Relaxed structures from a DFT study of SiH3(NEt2) adsorbed on TiN(111), with a full layer of NH in the places of the next N

They can include metastable forms and reference structures, such as a clean host or a free molecule. Learned potentials proposed many of the starting structures, and made any amorphous part.

A slab (C4H25N49O12SiTi48), relaxed in r2SCAN+rVV10 with the first 48 atoms held:
139
Lattice="10.3475 0 0 -5.1737 8.9612 0 0 0 31" pbc="T T F"
O 1.725 0 5
O 6.898 0 5
O -0.862 1.494 5
O 4.311 1.494 5
O 1.725 2.987 5
O 6.898 2.987 5
O -0.862 4.481 5
O 4.311 4.481 5
O -3.449 5.974 5
O 1.725 5.974 5
O -0.862 7.468 5
O 4.311 7.468 5
Ti 3.449 0 5.95
Ti 8.623 0 5.95
Ti 0.862 1.494 5.95
Ti 6.036 1.494 5.95
Ti -1.725 2.987 5.95
Ti 3.449 2.987 5.95
Ti 0.862 4.481 5.95
Ti 6.036 4.481 5.95
Ti -1.725 5.974 5.95
Ti 3.449 5.974 5.95
Ti -4.311 7.468 5.95
Ti 0.862 7.468 5.95
N 0 0 7.17
N 5.174 0 7.17
N 2.587 1.494 7.17
N 7.761 1.494 7.17
N 0 2.987 7.17
N 5.174 2.987 7.17
N -2.587 4.481 7.17
N 2.587 4.481 7.17
N 0 5.974 7.17
N 5.174 5.974 7.17
N -2.587 7.468 7.17
N 2.587 7.468 7.17
Ti 1.725 0 8.389
Ti 6.898 0 8.389
Ti -0.862 1.494 8.389
Ti 4.311 1.494 8.389
Ti 1.725 2.987 8.389
Ti 6.898 2.987 8.389
Ti -0.862 4.481 8.389
Ti 4.311 4.481 8.389
Ti -3.449 5.974 8.389
Ti 1.725 5.974 8.389
Ti -0.862 7.468 8.389
Ti 4.311 7.468 8.389
N 3.449 0 9.612
N 8.624 0.001 9.61
N 0.863 1.494 9.611
N 6.036 1.494 9.611
N -1.725 2.988 9.611
N 3.45 2.987 9.611
N 0.862 4.481 9.61
N 6.036 4.481 9.611
N -1.725 5.975 9.611
N 3.45 5.974 9.61
N -4.311 7.468 9.611
N 0.862 7.468 9.609
Ti 0.001 0.001 10.836
Ti 5.174 0 10.835
Ti 2.589 1.495 10.836
Ti 7.764 1.495 10.834
Ti 0 2.989 10.835
Ti 5.174 2.986 10.835
Ti -2.587 4.481 10.838
Ti 2.586 4.479 10.831
Ti 0.001 5.976 10.834
Ti 5.176 5.976 10.836
Ti -2.588 7.469 10.839
Ti 2.586 7.472 10.831
N 4.312 4.478 12.048
N 1.723 5.975 12.045
N 4.313 7.471 12.048
N 6.9 0 12.05
N -0.862 1.495 12.052
N 4.311 1.494 12.053
N 1.726 2.988 12.052
N 6.899 2.988 12.052
N -0.862 4.481 12.052
N -3.45 5.975 12.057
N -0.862 7.469 12.053
N -3.449 8.96 12.054
Ti 3.454 0.006 13.286
Ti 8.625 0.001 13.286
Ti 0.866 1.498 13.28
Ti 6.04 1.497 13.278
Ti -1.721 2.988 13.288
Ti 3.451 2.995 13.294
Ti 0.863 4.484 13.281
Ti 6.039 4.489 13.292
Ti -1.72 5.977 13.284
Ti 3.447 5.98 13.261
Ti -4.308 7.468 13.299
Ti 0.863 7.471 13.285
N 2.589 4.486 14.348
N 5.17 5.973 14.347
N 0.001 0.001 14.357
N 5.176 0.002 14.357
N 2.588 1.496 14.36
N 7.761 1.493 14.358
N 0.002 2.988 14.356
N 5.177 2.99 14.355
N -2.584 4.479 14.358
N 0.003 5.975 14.358
N -2.584 7.471 14.36
N 2.589 7.464 14.351
H 4.989 5.94 15.345
H 0.01 0.018 15.37
H 2.575 1.477 15.374
H 7.755 1.479 15.373
H 5.208 2.949 15.367
H 0.008 2.989 15.371
H -2.576 4.473 15.373
H 2.563 4.541 15.36
H 0.008 5.96 15.373
H 2.579 7.448 15.366
H -2.57 7.459 15.374
H 0.008 8.946 15.372
H 3.666 3.351 16.809
H 5.793 7.051 16.952
H 5.755 4.735 17.055
H 4.306 7.963 17.121
H 1.679 4.994 17.289
N 4.149 5.943 17.6
C 4.917 7.191 17.599
H 2.02 7.373 17.618
C 4.179 3.461 17.767
C 4.971 4.755 17.826
H 4.852 2.61 17.892
Si 2.478 6.016 18.013
H 3.434 3.404 18.566
H 5.487 4.811 18.796
H -4.411 8.598 18.887
C 5.363 7.673 18.976
H 2.173 5.835 19.466
H 5.994 6.938 19.477
H 4.5 7.871 19.617

A slab (C4H25N49O12SiTi48), relaxed in r2SCAN+rVV10 with the first 48 atoms held:
139
Lattice="10.3475 0 0 -5.1737 8.9612 0 0 0 31" pbc="T T F"
O 1.725 0 5
O 6.898 0 5
O -0.862 1.494 5
O 4.311 1.494 5
O 1.725 2.987 5
O 6.898 2.987 5
O -0.862 4.481 5
O 4.311 4.481 5
O -3.449 5.974 5
O 1.725 5.974 5
O -0.862 7.468 5
O 4.311 7.468 5
Ti 3.449 0 5.95
Ti 8.623 0 5.95
Ti 0.862 1.494 5.95
Ti 6.036 1.494 5.95
Ti -1.725 2.987 5.95
Ti 3.449 2.987 5.95
Ti 0.862 4.481 5.95
Ti 6.036 4.481 5.95
Ti -1.725 5.974 5.95
Ti 3.449 5.974 5.95
Ti -4.311 7.468 5.95
Ti 0.862 7.468 5.95
N 0 0 7.17
N 5.174 0 7.17
N 2.587 1.494 7.17
N 7.761 1.494 7.17
N 0 2.987 7.17
N 5.174 2.987 7.17
N -2.587 4.481 7.17
N 2.587 4.481 7.17
N 0 5.974 7.17
N 5.174 5.974 7.17
N -2.587 7.468 7.17
N 2.587 7.468 7.17
Ti 1.725 0 8.389
Ti 6.898 0 8.389
Ti -0.862 1.494 8.389
Ti 4.311 1.494 8.389
Ti 1.725 2.987 8.389
Ti 6.898 2.987 8.389
Ti -0.862 4.481 8.389
Ti 4.311 4.481 8.389
Ti -3.449 5.974 8.389
Ti 1.725 5.974 8.389
Ti -0.862 7.468 8.389
Ti 4.311 7.468 8.389
N 3.45 0 9.611
N 8.623 0 9.61
N 0.863 1.494 9.61
N 6.036 1.494 9.611
N -1.724 2.988 9.612
N 3.449 2.987 9.61
N 0.861 4.481 9.611
N 6.037 4.481 9.611
N -1.724 5.974 9.612
N 3.449 5.974 9.609
N -4.31 7.468 9.61
N 0.862 7.468 9.611
Ti 0.002 0.001 10.832
Ti 5.174 0.002 10.836
Ti 2.587 1.495 10.834
Ti 7.76 1.492 10.835
Ti 0.002 2.987 10.836
Ti 5.173 2.986 10.834
Ti -2.586 4.481 10.84
Ti 2.587 4.483 10.832
Ti 0 5.975 10.839
Ti 5.173 5.976 10.832
Ti -2.586 7.469 10.837
Ti 2.588 7.468 10.833
N 4.311 4.481 12.047
N 4.312 7.468 12.048
N 1.725 0.001 12.05
N 6.898 0.002 12.051
N -0.862 1.494 12.05
N 4.313 1.493 12.053
N 1.725 2.988 12.05
N 6.898 2.986 12.052
N -0.862 4.481 12.057
N -3.448 5.975 12.052
N 1.725 5.974 12.05
N -0.864 7.467 12.055
Ti 3.454 0.004 13.285
Ti 8.628 0.002 13.278
Ti 0.866 1.49 13.281
Ti 6.039 1.504 13.294
Ti -1.72 2.994 13.29
Ti 3.447 2.99 13.278
Ti 0.864 4.483 13.286
Ti 6.037 4.487 13.279
Ti -1.723 5.976 13.303
Ti 3.447 5.976 13.282
Ti -4.31 7.467 13.279
Ti 0.868 7.477 13.279
N 5.177 0.002 14.36
N 2.586 1.494 14.356
N 7.764 1.494 14.354
N 0.002 2.985 14.357
N 5.173 2.992 14.354
N 2.588 4.481 14.358
N 7.759 4.48 14.35
N 0.006 5.979 14.353
N 5.172 5.973 14.351
N -2.587 7.469 14.36
N 2.589 7.469 14.355
N -5.173 8.96 14.357
H 7.779 1.445 15.365
H 2.586 1.49 15.371
H 0.032 2.942 15.37
H 5.119 3.046 15.365
H 7.682 4.405 15.363
H 2.595 4.472 15.373
H 0.033 5.998 15.366
H 5.148 5.976 15.365
H -2.631 7.484 15.374
H 2.589 7.457 15.37
H 5.174 8.937 15.371
H -0.008 8.95 15.374
H 6.264 2.004 16.815
H -0.734 4.537 16.837
H -1.7 5.989 16.985
H 8.712 2.486 17.1
H 5.057 4.342 17.289
C -1.442 5.056 17.496
H 6.326 6.396 17.525
N 7.7 4.232 17.58
C 6.752 1.939 17.79
C 7.983 2.825 17.851
H 7.039 0.899 17.956
Si 6.203 4.987 17.979
H 6.022 2.203 18.56
H 0.118 5.972 18.68
H 8.464 2.7 18.832
C -0.779 5.368 18.833
H -0.481 4.459 19.358
H 5.869 4.998 19.436
H -1.456 5.928 19.482

A slab (C4H25N49O12SiTi48), relaxed in r2SCAN+rVV10 with the first 48 atoms held:
139
Lattice="10.3475 0 0 -5.1737 8.9612 0 0 0 31" pbc="T T F"
O 1.725 0 5
O 6.898 0 5
O -0.862 1.494 5
O 4.311 1.494 5
O 1.725 2.987 5
O 6.898 2.987 5
O -0.862 4.481 5
O 4.311 4.481 5
O -3.449 5.974 5
O 1.725 5.974 5
O -0.862 7.468 5
O 4.311 7.468 5
Ti 3.449 0 5.95
Ti 8.623 0 5.95
Ti 0.862 1.494 5.95
Ti 6.036 1.494 5.95
Ti -1.725 2.987 5.95
Ti 3.449 2.987 5.95
Ti 0.862 4.481 5.95
Ti 6.036 4.481 5.95
Ti -1.725 5.974 5.95
Ti 3.449 5.974 5.95
Ti -4.311 7.468 5.95
Ti 0.862 7.468 5.95
N 0 0 7.17
N 5.174 0 7.17
N 2.587 1.494 7.17
N 7.761 1.494 7.17
N 0 2.987 7.17
N 5.174 2.987 7.17
N -2.587 4.481 7.17
N 2.587 4.481 7.17
N 0 5.974 7.17
N 5.174 5.974 7.17
N -2.587 7.468 7.17
N 2.587 7.468 7.17
Ti 1.725 0 8.389
Ti 6.898 0 8.389
Ti -0.862 1.494 8.389
Ti 4.311 1.494 8.389
Ti 1.725 2.987 8.389
Ti 6.898 2.987 8.389
Ti -0.862 4.481 8.389
Ti 4.311 4.481 8.389
Ti -3.449 5.974 8.389
Ti 1.725 5.974 8.389
Ti -0.862 7.468 8.389
Ti 4.311 7.468 8.389
N 3.45 0 9.611
N 8.622 0 9.611
N 0.862 1.494 9.609
N 6.036 1.493 9.611
N -1.725 2.988 9.611
N 3.449 2.987 9.61
N 0.862 4.481 9.611
N 6.037 4.481 9.61
N -1.724 5.975 9.612
N 3.449 5.975 9.611
N -4.311 7.468 9.61
N 0.862 7.468 9.612
Ti 0.001 0 10.832
Ti 2.584 1.496 10.83
Ti 7.761 1.495 10.836
Ti 0.002 2.987 10.833
Ti 5.174 2.99 10.832
Ti -2.587 4.48 10.838
Ti 2.588 4.481 10.831
Ti 0 5.976 10.84
Ti 5.173 5.977 10.834
Ti -2.585 7.469 10.837
Ti 2.589 7.468 10.837
Ti -0.001 8.959 10.838
N 1.725 0.001 12.049
N -0.861 1.494 12.05
N 4.311 1.494 12.046
N 1.725 2.987 12.048
N 4.312 4.482 12.049
N 6.899 2.989 12.053
N -0.862 4.481 12.051
N -3.449 5.973 12.052
N 1.725 5.977 12.053
N -0.861 7.469 12.059
N 4.311 7.467 12.051
N 1.724 8.96 12.053
Ti 3.451 0.004 13.285
Ti 8.627 0.001 13.28
Ti 0.864 1.493 13.282
Ti 6.045 1.503 13.28
Ti -1.717 2.995 13.287
Ti 3.448 2.986 13.275
Ti 0.867 4.481 13.277
Ti 6.04 4.483 13.289
Ti -1.72 5.984 13.289
Ti 3.448 5.972 13.285
Ti 0.862 7.479 13.306
Ti 6.032 7.468 13.278
N 7.765 1.494 14.349
N 5.174 2.985 14.346
N 0.001 -0.001 14.357
N 5.176 0.011 14.356
N 2.591 1.494 14.356
N 0.002 2.987 14.357
N -2.584 4.483 14.359
N 2.587 4.478 14.355
N 0.003 5.97 14.354
N 5.173 5.973 14.358
N -2.591 7.47 14.356
N 2.589 7.469 14.362
H 5.128 0.142 15.362
H 2.573 1.477 15.37
H 7.793 1.465 15.361
H 0.016 2.973 15.372
H 5.082 2.977 15.355
H -2.576 4.493 15.374
H 2.586 4.451 15.369
H 0.025 5.908 15.366
H 5.161 5.96 15.373
H 2.599 7.449 15.376
H -2.658 7.466 15.368
H 5.173 8.951 15.371
H -0.792 7.526 16.485
H 6.652 2.781 16.69
H 6.715 0.315 17.12
H 4.275 3.482 17.179
C -0.494 7.429 17.53
H 2.461 1.947 17.641
H 0.584 7.254 17.559
H 7.988 2.308 17.738
C 6.9 2.374 17.672
N 4.837 0.955 17.801
C 6.299 0.994 17.877
Si 3.839 2.345 18.026
H -0.981 6.546 17.95
H -1.982 8.747 18.322
C -0.891 8.663 18.327
H 6.567 3.08 18.437
H 6.621 0.604 18.856
H 3.776 2.848 19.434
H -0.588 8.531 19.379

A slab (C4H25N49O12SiTi48), relaxed in rev-vdW-DF2 with the first 48 atoms held:
139
Lattice="10.362 0 0 -5.181 8.9737 0 0 0 31.0434" pbc="T T F"
O 1.727 0 5.007
O 6.908 0 5.007
O -0.863 1.496 5.007
O 4.317 1.496 5.007
O 1.727 2.991 5.007
O 6.908 2.991 5.007
O -0.863 4.487 5.007
O 4.317 4.487 5.007
O -3.454 5.982 5.007
O 1.727 5.982 5.007
O -0.863 7.479 5.007
O 4.317 7.479 5.007
Ti 3.454 0 5.958
Ti 8.635 0 5.958
Ti 0.863 1.496 5.958
Ti 6.045 1.496 5.958
Ti -1.727 2.991 5.958
Ti 3.454 2.991 5.958
Ti 0.863 4.487 5.958
Ti 6.045 4.487 5.958
Ti -1.727 5.982 5.958
Ti 3.454 5.982 5.958
Ti -4.317 7.479 5.958
Ti 0.863 7.479 5.958
N 0 0 7.18
N 5.181 0 7.18
N 2.591 1.496 7.18
N 7.772 1.496 7.18
N 0 2.991 7.18
N 5.181 2.991 7.18
N -2.591 4.487 7.18
N 2.591 4.487 7.18
N 0 5.982 7.18
N 5.181 5.982 7.18
N -2.591 7.479 7.18
N 2.591 7.479 7.18
Ti 1.727 0 8.401
Ti 6.908 0 8.401
Ti -0.863 1.496 8.401
Ti 4.317 1.496 8.401
Ti 1.727 2.991 8.401
Ti 6.908 2.991 8.401
Ti -0.863 4.487 8.401
Ti 4.317 4.487 8.401
Ti -3.454 5.982 8.401
Ti 1.727 5.982 8.401
Ti -0.863 7.479 8.401
Ti 4.317 7.479 8.401
N 3.454 0.001 9.625
N 8.636 0.001 9.624
N 0.864 1.496 9.625
N 6.045 1.496 9.623
N -1.726 2.992 9.623
N 3.454 2.992 9.623
N 0.863 4.487 9.624
N 6.045 4.488 9.623
N -1.727 5.983 9.624
N 3.454 5.984 9.623
N -4.317 7.479 9.624
N 0.863 7.479 9.624
Ti 5.181 2.993 10.848
Ti 2.592 4.489 10.848
Ti 5.18 5.984 10.849
Ti 2.591 7.48 10.848
Ti 0.001 0.001 10.853
Ti 5.183 0.003 10.852
Ti 2.591 1.498 10.853
Ti 7.773 1.496 10.85
Ti -0.001 2.994 10.851
Ti -2.589 4.487 10.851
Ti 0.001 5.984 10.852
Ti -2.59 7.481 10.855
N 1.728 0 12.072
N 6.909 0.002 12.066
N -0.864 1.497 12.068
N 4.317 1.495 12.069
N 1.727 2.992 12.066
N 6.908 2.991 12.065
N -0.864 4.488 12.069
N 4.317 4.488 12.064
N -3.454 5.984 12.066
N 1.728 5.984 12.065
N -0.864 7.48 12.069
N 4.319 7.479 12.067
Ti 3.455 0 13.311
Ti 8.632 0.005 13.296
Ti 0.865 1.495 13.301
Ti 6.045 1.505 13.298
Ti -1.724 2.994 13.302
Ti 3.458 2.999 13.295
Ti 0.868 4.486 13.298
Ti 6.044 4.494 13.289
Ti -1.723 5.982 13.303
Ti 3.453 5.989 13.295
Ti -4.313 7.481 13.31
Ti 0.865 7.484 13.295
N 5.182 0.002 14.384
N 10.36 0.001 14.384
N 2.591 1.502 14.377
N 7.77 1.498 14.384
N 0.002 2.991 14.384
N 5.182 2.996 14.382
N -2.592 4.488 14.379
N 2.591 4.489 14.383
N 0.003 5.985 14.376
N 5.181 5.983 14.378
N -2.589 7.476 14.382
N 2.589 7.48 14.383
H 5.215 0.005 15.408
H 2.584 1.528 15.398
H 7.765 1.488 15.408
H -0.003 2.979 15.408
H 5.182 3.002 15.406
H 2.593 4.484 15.407
H 7.694 4.465 15.399
H 0.039 5.982 15.398
H 5.152 5.954 15.4
H -2.571 7.406 15.407
H 2.595 7.472 15.407
H 5.143 8.953 15.407
H -1.236 5.039 16.871
H 3.469 0.256 16.979
H 1.709 0.162 17.091
H 6.467 5.177 17.343
H -0.405 7.394 17.258
H 5.336 7.33 17.565
C -2.541 8.867 17.617
N -2.45 7.402 17.666
C -0.961 5.402 17.872
Si 6.479 6.496 18.043
C -1.103 6.915 17.974
H 0.084 5.116 18.064
H -1.584 4.879 18.615
H 2.628 1.69 18.835
C 2.686 0.599 18.973
H -0.781 7.238 18.985
H 3.616 0.381 19.517
H 6.276 6.211 19.505
H 1.84 0.293 19.608

A slab (C4H25N49O12SiTi48), relaxed in vdW-DF2 with the first 48 atoms held:
139
Lattice="10.6041 0 0 -5.3021 9.1834 0 0 0 31.7688" pbc="T T F"
O 1.768 0 5.124
O 7.069 0 5.124
O -0.883 1.531 5.124
O 4.418 1.531 5.124
O 1.768 3.061 5.124
O 7.069 3.061 5.124
O -0.883 4.592 5.124
O 4.418 4.592 5.124
O -3.535 6.122 5.124
O 1.768 6.122 5.124
O -0.883 7.653 5.124
O 4.418 7.653 5.124
Ti 3.534 0 6.098
Ti 8.837 0 6.098
Ti 0.883 1.531 6.098
Ti 6.186 1.531 6.098
Ti -1.768 3.061 6.098
Ti 3.534 3.061 6.098
Ti 0.883 4.592 6.098
Ti 6.186 4.592 6.098
Ti -1.768 6.122 6.098
Ti 3.534 6.122 6.098
Ti -4.418 7.653 6.098
Ti 0.883 7.653 6.098
N 0 0 7.348
N 5.302 0 7.348
N 2.651 1.531 7.348
N 7.953 1.531 7.348
N 0 3.061 7.348
N 5.302 3.061 7.348
N -2.651 4.592 7.348
N 2.651 4.592 7.348
N 0 6.122 7.348
N 5.302 6.122 7.348
N -2.651 7.653 7.348
N 2.651 7.653 7.348
Ti 1.768 0 8.597
Ti 7.069 0 8.597
Ti -0.883 1.531 8.597
Ti 4.418 1.531 8.597
Ti 1.768 3.061 8.597
Ti 7.069 3.061 8.597
Ti -0.883 4.592 8.597
Ti 4.418 4.592 8.597
Ti -3.535 6.122 8.597
Ti 1.768 6.122 8.597
Ti -0.883 7.653 8.597
Ti 4.418 7.653 8.597
N 3.535 0 9.849
N 8.837 0.001 9.847
N 0.884 1.53 9.848
N 6.186 1.531 9.847
N -1.767 3.061 9.847
N 3.534 3.061 9.847
N 0.883 4.591 9.847
N 6.186 4.592 9.847
N -1.767 6.122 9.848
N 3.534 6.123 9.847
N -4.418 7.654 9.848
N 0.883 7.653 9.847
Ti 0 0.001 11.105
Ti 5.304 0.002 11.104
Ti 2.651 1.533 11.106
Ti 7.954 1.53 11.103
Ti -0.001 3.063 11.104
Ti 5.302 3.061 11.1
Ti -2.65 4.59 11.102
Ti 2.652 4.593 11.101
Ti 0.001 6.123 11.104
Ti 5.301 6.123 11.101
Ti -2.651 7.655 11.106
Ti 2.651 7.654 11.1
N 7.07 0 12.346
N -0.884 1.531 12.347
N 4.418 1.53 12.348
N 1.767 3.062 12.346
N 7.069 3.06 12.344
N -0.884 4.591 12.347
N 4.417 4.591 12.343
N -3.536 6.122 12.344
N 1.768 6.122 12.344
N -0.884 7.654 12.347
N 4.419 7.653 12.345
N 1.767 -0.001 12.35
Ti 8.834 0.004 13.612
Ti 0.885 1.529 13.617
Ti 6.185 1.538 13.615
Ti -1.764 3.063 13.618
Ti 3.538 3.067 13.612
Ti 0.887 4.59 13.613
Ti 6.186 4.597 13.605
Ti -1.764 6.121 13.616
Ti 3.533 6.128 13.611
Ti -4.415 7.655 13.623
Ti 0.884 7.657 13.612
Ti -1.767 9.182 13.624
N 5.302 0 14.698
N 2.652 1.534 14.692
N 7.952 1.532 14.697
N 0.001 3.06 14.698
N 5.302 3.064 14.695
N 2.651 4.593 14.696
N 7.951 4.592 14.692
N 0.002 6.123 14.69
N 5.301 6.122 14.691
N -2.65 7.648 14.691
N 2.65 7.653 14.696
N 5.301 9.182 14.698
H 5.321 0.002 15.718
H 7.948 1.525 15.717
H 2.65 1.551 15.71
H -0.001 3.053 15.718
H 5.305 3.072 15.715
H 2.653 4.591 15.716
H 7.899 4.575 15.709
H 0.026 6.122 15.708
H 5.276 6.097 15.708
H -2.642 7.591 15.711
H 2.654 7.648 15.716
H 5.275 9.167 15.717
H -1.3 5.193 17.266
H 3.487 0.203 17.413
H 1.735 0.119 17.503
H -0.505 7.55 17.73
H 6.582 5.337 17.752
H 5.454 7.471 17.969
C -2.649 9.032 18.033
N -2.568 7.548 18.09
C -1.041 5.53 18.272
Si 6.585 6.644 18.45
C -1.206 7.051 18.414
H 0.001 5.261 18.464
H -1.657 4.981 18.989
H 2.636 1.651 19.251
C 2.686 0.568 19.398
H -0.911 7.343 19.433
H 3.603 0.348 19.949
H 6.374 6.357 19.899
H 1.836 0.271 20.018
